Relaxed surfaces of Ti3Ru3P2As (P-62m)

Miller indices refer to the conventional cell with roughly a = 6.2 Å, c = 3.8 Å. A slab's termination, or an adsorbate's site, needn't be the most stable one. Unless it was free, the lattice is the bulk crystal's, which may come from another functional.

A (11-21) slab (5 As, 10 P, 15 Ru and 15 Ti atoms), relaxed in r2SCAN+rVV10 with the first 15 atoms held:
45
Lattice="7.2724 0 0 -0.694 7.2392 0 0 0 25.4982" pbc="T T F"
As 2.942 3.238 10.949
Ru 4.61 5.074 10.907
P 6.578 1.904 12.149
P 1.267 6.73 12.149
Ti 4.462 0.33 12.323
Ti -0.097 4.473 12.323
Ru 4.61 3.002 12.77
Ru 2.548 4.876 12.77
Ti 1.806 1.988 13.002
As 4.904 5.396 13.349
Ru 6.572 7.232 13.306
P 3.923 1.649 14.549
P 1.267 4.062 14.549
Ti 6.423 2.489 14.722
Ti 1.864 6.632 14.722
P 4.92 2.74 7.479
P 2.258 5.159 7.479
Ti 3.638 0.323 7.785
Ti -0.025 3.652 7.785
As 1.22 1.342 7.863
Ru 6.129 0.769 8.222
Ru 0.181 6.174 8.222
Ti 4.752 5.23 8.276
Ru 2.803 3.085 8.51
P 6.676 4.692 9.908
P 4.033 7.093 9.908
Ti 5.222 2.435 9.998
Ti 1.925 5.43 9.998
Ru 2.56 0.824 10.186
Ru 0.576 2.626 10.186
Ti 6.544 7.202 10.51
Ru 6.528 5.121 15.214
Ru 4.474 6.987 15.214
Ti 3.79 4.171 15.412
As 0.332 0.365 15.59
Ru 2.002 2.203 15.821
Ti 4.309 1.439 17.08
Ti 1.021 4.426 17.08
P 5.8 3.705 17.152
P 3.134 6.127 17.152
Ru 6.908 1.685 17.372
Ru 1.018 7.037 17.372
Ti 5.604 6.167 17.525
Ru 3.484 3.834 17.742
As 1.874 2.063 18.426

A (10-11) slab (8 As, 16 P, 24 Ru and 24 Ti atoms), relaxed in r2SCAN+rVV10:
72
Lattice="6.2148 0 0 0 13.1502 0 0 0 27.0664" pbc="T T F"
As 0.684 1.712 7.477
Ti 1.691 10.275 7.956
Ru 4.715 0.598 8.066
Ti 4.96 3.263 8.119
As 2.77 8.021 8.312
P 3.175 12.036 8.434
P 6.205 5.42 8.504
Ru 0.745 12.617 8.625
Ru 3.895 5.93 8.672
Ti 2.558 1.259 9.189
Ti 5.573 7.825 9.198
P 3.02 3.827 9.428
P 6.117 10.433 9.533
Ru 0.752 3.364 9.63
Ru 3.838 9.993 9.624
Ti 1.768 5.98 10.178
Ti 4.928 12.597 10.296
Ru 4.658 2.2 10.428
Ru 1.472 8.759 10.355
Ti 4.894 5.134 10.76
Ti 1.811 11.751 10.752
Ru 3.871 7.609 11.056
Ru 0.768 1.054 11.181
P 3.099 0.73 11.589
P 0.002 7.358 11.59
As 0.038 3.248 11.974
Ti 2.696 3.26 11.953
As 3.138 9.767 11.959
Ti 5.761 9.893 12.022
P 3.09 5.827 12.489
P 0.014 12.397 12.561
Ru 0.804 5.497 12.731
Ru 3.922 12.029 12.761
Ti 4.901 1.395 13.308
Ti 1.752 7.994 13.348
Ru 1.525 10.861 13.498
Ru 4.633 4.392 13.568
Ti 4.859 7.259 13.718
Ti 1.794 0.708 13.758
Ru 0.814 3.224 14.305
Ru 3.912 9.757 14.335
P 3.121 2.856 14.505
P 6.198 9.426 14.577
Ti 2.654 5.36 15.045
As 0.031 5.486 15.108
As 3.146 12.005 15.093
Ti 5.803 11.993 15.113
P 6.207 1.373 15.478
P 3.11 7.895 15.476
Ru 3.875 1.049 15.886
Ru 0.764 7.644 16.01
Ti 4.919 3.502 16.314
Ti 1.787 10.119 16.306
Ru 1.55 13.053 16.639
Ru 4.58 6.494 16.712
Ti 1.821 2.656 16.77
Ti 4.875 9.273 16.888
Ru 0.73 5.26 17.442
Ru 3.859 11.889 17.437
P 3.01 4.82 17.533
P 6.127 11.426 17.638
Ti 5.666 0.844 17.877
Ti 2.466 7.428 17.868
Ru 3.853 2.636 18.442
Ru 0.788 9.323 18.395
P 0.068 3.217 18.633
P 3.098 9.833 18.563
As 5.878 7.232 18.754
Ti 1.853 11.99 18.947
Ru 1.608 1.505 19
Ti 4.799 4.978 19.11
As 3.791 0.391 19.589

A (20-21) slab (10 As, 20 P, 30 Ru and 30 Ti atoms), relaxed in r2SCAN+rVV10:
90
Lattice="6.2148 0 0 0 18.55 0 0 0 25.6582" pbc="T T F"
Ru 4.58 0.449 7.803
As 0.176 2.082 7.957
As 3.071 11.128 8.047
P 3.157 4.561 8.167
P 0.028 13.76 8.17
Ti 5.051 16.058 8.24
Ti 1.965 6.817 8.287
Ti 2.643 1.603 8.614
Ti 5.66 11.097 8.642
P 3.022 17.508 8.612
Ru 0.858 4.44 8.664
P 0.028 8.45 8.728
Ru 3.869 8.833 8.747
Ru 3.966 13.585 8.654
Ru 0.769 18.131 8.689
Ti 4.894 6.215 8.904
Ti 1.742 15.408 8.89
Ru 4.575 3.132 9.437
Ru 1.466 12.321 9.454
Ti 4.859 0.308 10.17
Ti 1.823 9.573 10.175
P 3.112 7.317 10.408
P 0.003 16.603 10.364
Ru 0.746 2.171 10.521
Ru 0.79 6.868 10.519
Ru 3.907 11.419 10.49
Ru 3.898 16.125 10.484
Ti 2.638 4.662 10.662
Ti 5.733 13.943 10.67
As 6.083 4.512 10.777
As 2.999 13.775 10.768
P 3.096 2.07 11.011
Ti 4.968 8.996 10.987
Ti 1.834 18.299 10.953
P 0.006 11.37 11.069
Ru 1.492 15.445 11.735
Ru 4.607 6.192 11.777
P 6.208 0.981 12.405
P 3.108 10.254 12.408
Ti 1.735 12.548 12.537
Ti 4.821 3.253 12.565
Ru 3.914 0.768 12.81
Ru 0.807 5.336 12.848
Ti 2.604 7.697 12.846
Ru 0.805 10.021 12.803
As 3.157 16.973 12.796
Ti 5.711 16.958 12.812
As 0.049 7.682 12.862
Ru 3.912 14.634 12.856
Ti 1.714 2.852 13.093
Ti 4.842 12.106 13.121
P 0 14.4 13.25
P 3.101 5.123 13.253
Ru 4.599 9.21 13.923
Ru 1.5 18.463 13.881
P 6.203 4.034 14.647
P 3.114 13.285 14.589
Ti 4.942 6.356 14.705
Ti 1.86 15.658 14.672
As 2.976 1.593 14.881
As 6.106 10.88 14.891
Ti 5.745 1.443 14.996
Ti 2.625 10.711 14.988
Ru 3.853 3.934 15.138
Ru 3.898 17.786 15.139
Ru 0.79 8.53 15.174
Ru 0.799 13.236 15.168
P 3.111 8.052 15.295
P 0.005 17.338 15.25
Ti 1.752 5.797 15.489
Ti 4.931 15.081 15.483
Ru 1.468 2.973 16.221
Ru 4.574 12.334 16.204
Ti 4.85 9.247 16.768
Ti 1.786 18.439 16.755
Ru 0.762 15.822 16.911
P 3.136 16.204 16.93
Ru 3.966 1.664 16.994
Ti 5.75 4.501 17.045
Ru 3.876 6.523 16.969
P 6.13 7.146 17.046
Ru 0.858 11.069 17.005
Ti 2.552 13.558 17.016
Ti 1.943 8.597 17.418
Ti 5.072 17.838 17.372
P 0.049 1.544 17.491
P 3.136 10.894 17.489
As 6.179 13.527 17.611
As 3.283 4.022 17.701
Ru 1.472 5.655 17.855

A (11-20) slab (8 As, 16 P, 24 Ru and 24 Ti atoms), relaxed in r2SCAN+rVV10 with the first 30 atoms held:
72
Lattice="7.5537 0 0 0 10.7643 0 0 0 26.2499" pbc="T T F"
As 1.888 0 10.907
As 5.665 0 10.907
P 0 3.588 10.907
P 3.777 3.588 10.907
P 0 7.176 10.907
P 3.777 7.176 10.907
Ru 0 1.393 11.711
Ru 3.777 1.393 11.711
Ru 0 9.371 11.711
Ru 3.777 9.371 11.711
Ru 0 5.382 12.405
Ru 3.777 5.382 12.405
Ti 1.888 3.08 12.685
Ti 5.665 3.08 12.685
Ti 1.888 7.684 12.685
Ti 5.665 7.684 12.685
Ti 1.888 0 13.565
Ti 5.665 0 13.565
P 0 1.794 14.014
P 3.777 1.794 14.014
As 1.888 5.382 14.014
As 5.665 5.382 14.014
P 0 8.97 14.014
P 3.777 8.97 14.014
Ru 0 3.989 14.819
Ru 3.777 3.989 14.819
Ru 0 6.776 14.819
Ru 3.777 6.776 14.819
Ru 0 0 15.513
Ru 3.777 0 15.513
Ti 5.665 0.034 7.573
Ti 1.888 10.731 7.571
As 5.665 4.937 7.736
As 1.888 5.826 7.737
P 0.047 1.791 7.753
P 3.73 1.791 7.753
P 3.822 8.972 7.753
P 7.508 8.972 7.753
Ru 0.236 4.023 8.645
Ru 3.541 4.023 8.645
Ru 4.013 6.741 8.646
Ru 7.318 6.741 8.646
Ru 0 0 9.342
Ru 3.777 0 9.342
Ti 5.665 2.392 9.425
Ti 1.888 8.373 9.427
Ti 1.888 2.255 9.586
Ti 5.665 8.509 9.585
Ti 1.888 5.383 10.385
Ti 5.665 5.383 10.382
Ti 5.665 2.128 15.84
Ti 1.888 8.589 15.845
Ti 1.888 2.104 15.908
Ti 5.665 8.646 15.903
Ti 1.888 5.379 16.64
Ti 5.665 5.381 16.684
P 3.79 3.564 17.056
P 7.54 3.564 17.056
P 0.001 7.172 17.079
P 3.776 7.172 17.079
Ru 4.164 1.382 17.808
Ru 7.166 1.382 17.808
Ru 0.376 9.379 17.802
Ru 3.401 9.379 17.802
As 1.888 0.548 18.439
Ru 0.192 5.321 18.547
Ru 3.585 5.321 18.547
As 5.665 10.238 18.474
Ti 1.888 3.176 18.645
Ti 5.665 7.675 18.589
Ti 5.665 3.434 18.708
Ti 1.888 7.459 18.722
